Relaxed crystal structures

PtCdIn (F-43m), relaxed in r2SCAN:
{"group": "F-43m", "cell": {"a": 6.388}, "sites": [["Pt", "4a", 0, 0, 0], ["Cd", "4c", 0.25, 0.25, 0.25], ["In", "4d", 0.75, 0.75, 0.75]]}

Mg2Pt (Fm-3m), relaxed in r2SCAN:
{"group": "Fm-3m", "cell": {"a": 6.227}, "sites": [["Mg", "8c", 0.25, 0.25, 0.25], ["Pt", "4a", 0, 0, 0]]}

LiPtSn (F-43m), relaxed in r2SCAN:
{"group": "F-43m", "cell": {"a": 6.16}, "sites": [["Pt", "4a", 0, 0, 0], ["Li", "4c", 0.25, 0.25, 0.25], ["Sn", "4d", 0.75, 0.75, 0.75]]}

LiPtAs (F-43m), relaxed in r2SCAN:
{"group": "F-43m", "cell": {"a": 5.833}, "sites": [["Pt", "4a", 0, 0, 0], ["Li", "4c", 0.25, 0.25, 0.25], ["As", "4d", 0.75, 0.75, 0.75]]}

LiPtSb (F-43m), relaxed in PBEsol:
{"group": "F-43m", "cell": {"a": 6.112}, "sites": [["Pt", "4a", 0, 0, 0], ["Li", "4c", 0.25, 0.25, 0.25], ["Sb", "4d", 0.75, 0.75, 0.75]]}

NaPtSb (F-43m), relaxed in PBEsol:
{"group": "F-43m", "cell": {"a": 6.364}, "sites": [["Pt", "4a", 0, 0, 0], ["Na", "4c", 0.25, 0.25, 0.25], ["Sb", "4d", 0.75, 0.75, 0.75]]}

MgPtSi (F-43m), relaxed in PBEsol:
{"group": "F-43m", "cell": {"a": 5.917}, "sites": [["Pt", "4a", 0, 0, 0], ["Mg", "4c", 0.25, 0.25, 0.25], ["Si", "4d", 0.75, 0.75, 0.75]]}

SrCaPt (F-43m), relaxed in PBEsol:
{"group": "F-43m", "cell": {"a": 7.079}, "sites": [["Pt", "4a", 0, 0, 0], ["Ca", "4c", 0.25, 0.25, 0.25], ["Sr", "4d", 0.75, 0.75, 0.75]]}
